Relaxed structures: I41/amd Sn(101) on P63/mmc AuSn(10-10)

4 cells of Sn(101) on 3 of AuSn(10-10), with [010] along [0001]; the film is strained by −2.2% and −4.3% in the plane and +3.9% along its normal. The learned potential PET-MAD placed the film on the substrate, for up to three pairs of terminations. DFT then relaxed up to 6 Å on each side of the interface, with the rest of the substrate held and the rest of the film rigid, and the same atoms of each slab alone.

The interface (Au24Sn64), relaxed in r2SCAN+rVV10:
88
Lattice="0 5.5855 0 -13.0029 0 0 0 0 40.96" pbc="T T F"
Sn -12.984 1.395 6.573
Sn -8.649 1.395 6.573
Sn -4.315 1.395 6.573
Au -10.816 2.8 7.715
Au -6.482 2.8 7.715
Au -2.148 2.8 7.715
Au -10.818 5.575 7.723
Au -6.484 5.575 7.723
Au -2.15 5.575 7.723
Sn -12.985 4.188 8.829
Sn -8.65 4.188 8.829
Sn -4.316 4.188 8.829
Sn -10.835 1.397 10.212
Sn -6.501 1.397 10.212
Sn -2.167 1.397 10.212
Au -8.669 0 11.37
Au -4.334 0 11.37
Au 0 0 11.37
Au -8.669 2.793 11.37
Au -4.334 2.793 11.37
Au 0 2.793 11.37
Sn -10.836 4.189 12.621
Sn -6.501 4.189 12.621
Sn -2.167 4.189 12.621
Sn -8.669 1.396 13.873
Sn -4.334 1.396 13.873
Sn 0 1.396 13.873
Au -2.164 0.037 15.126
Au -10.896 2.761 15.148
Au -6.456 2.762 15.121
Au -2.151 2.827 15.106
Au -10.785 5.556 15.081
Au -6.559 5.553 15.096
Sn -8.678 4.052 16.319
Sn -4.336 4.253 16.299
Sn -12.989 4.305 16.353
Sn -10.841 1.28 17.596
Sn -6.505 1.299 17.583
Sn -2.15 1.426 17.611
Au -12.965 2.781 18.674
Au -4.387 2.805 18.682
Au -8.643 2.616 18.821
Au -8.703 5.454 18.763
Au -4.298 0.064 18.877
Au -12.982 0.035 19.011
Sn -2.182 4.184 19.84
Sn -6.505 4.13 19.919
Sn -10.802 3.913 20.031
Sn -12.062 0.475 21.718
Sn -5.071 0.504 21.67
Sn -8.54 2.612 21.806
Sn -1.905 2.501 22.128
Sn -9.171 5.456 22.731
Sn -12.201 3.245 22.881
Sn -5.781 3.181 22.856
Sn -2.562 5.346 22.984
Sn -6.794 0.116 24.631
Sn -0.217 0.1 24.827
Sn -9.979 2.825 24.761
Sn -3.49 2.809 24.797
Sn -10.413 0.046 25.72
Sn -4.021 0.034 25.758
Sn -7.198 2.905 25.756
Sn -0.714 2.89 25.79
Sn -8.159 0.07 27.669
Sn -1.658 0.07 27.669
Sn -11.41 2.862 27.669
Sn -4.908 2.862 27.669
Sn -11.862 0.069 28.595
Sn -5.361 0.069 28.595
Sn -8.612 2.862 28.595
Sn -2.11 2.862 28.595
Sn -9.598 0.065 30.508
Sn -3.097 0.065 30.508
Sn -12.849 2.858 30.508
Sn -6.348 2.858 30.508
Sn -6.816 0.066 31.587
Sn -0.314 0.066 31.587
Sn -10.067 2.858 31.587
Sn -3.565 2.858 31.587
Sn -10.858 0.063 33.376
Sn -4.356 0.063 33.376
Sn -7.607 2.856 33.376
Sn -1.105 2.856 33.376
Sn -8.06 0.064 34.411
Sn -1.559 0.064 34.411
Sn -11.311 2.857 34.411
Sn -4.81 2.857 34.411

The strained slab of I41/amd Sn(101) alone (Sn40), relaxed in r2SCAN+rVV10:
40
Lattice="0 5.5855 0 -13.0029 0 0 0 0 25.6" pbc="T T F"
Sn -11.942 0.087 6.531
Sn -5.44 0.087 6.53
Sn -8.692 2.88 6.531
Sn -2.188 2.88 6.529
Sn -9.142 0.087 7.584
Sn -2.64 0.088 7.582
Sn -12.392 2.88 7.584
Sn -5.892 2.88 7.583
Sn -6.698 0.087 9.33
Sn -0.197 0.087 9.331
Sn -9.949 2.879 9.331
Sn -3.448 2.88 9.329
Sn -10.43 0.087 10.431
Sn -3.928 0.088 10.43
Sn -7.179 2.88 10.431
Sn -0.678 2.88 10.431
Sn -8.145 0.092 12.334
Sn -1.644 0.092 12.334
Sn -11.396 2.885 12.334
Sn -4.895 2.885 12.334
Sn -11.849 0.092 13.261
Sn -5.347 0.092 13.261
Sn -8.598 2.885 13.261
Sn -2.097 2.885 13.261
Sn -9.585 0.088 15.173
Sn -3.084 0.088 15.173
Sn -12.836 2.881 15.173
Sn -6.334 2.881 15.173
Sn -6.802 0.088 16.253
Sn -0.301 0.088 16.253
Sn -10.053 2.881 16.253
Sn -3.551 2.881 16.253
Sn -10.844 0.086 18.041
Sn -4.343 0.086 18.041
Sn -7.593 2.878 18.041
Sn -1.092 2.878 18.041
Sn -8.047 0.087 19.076
Sn -1.545 0.087 19.076
Sn -11.297 2.88 19.076
Sn -4.796 2.88 19.076
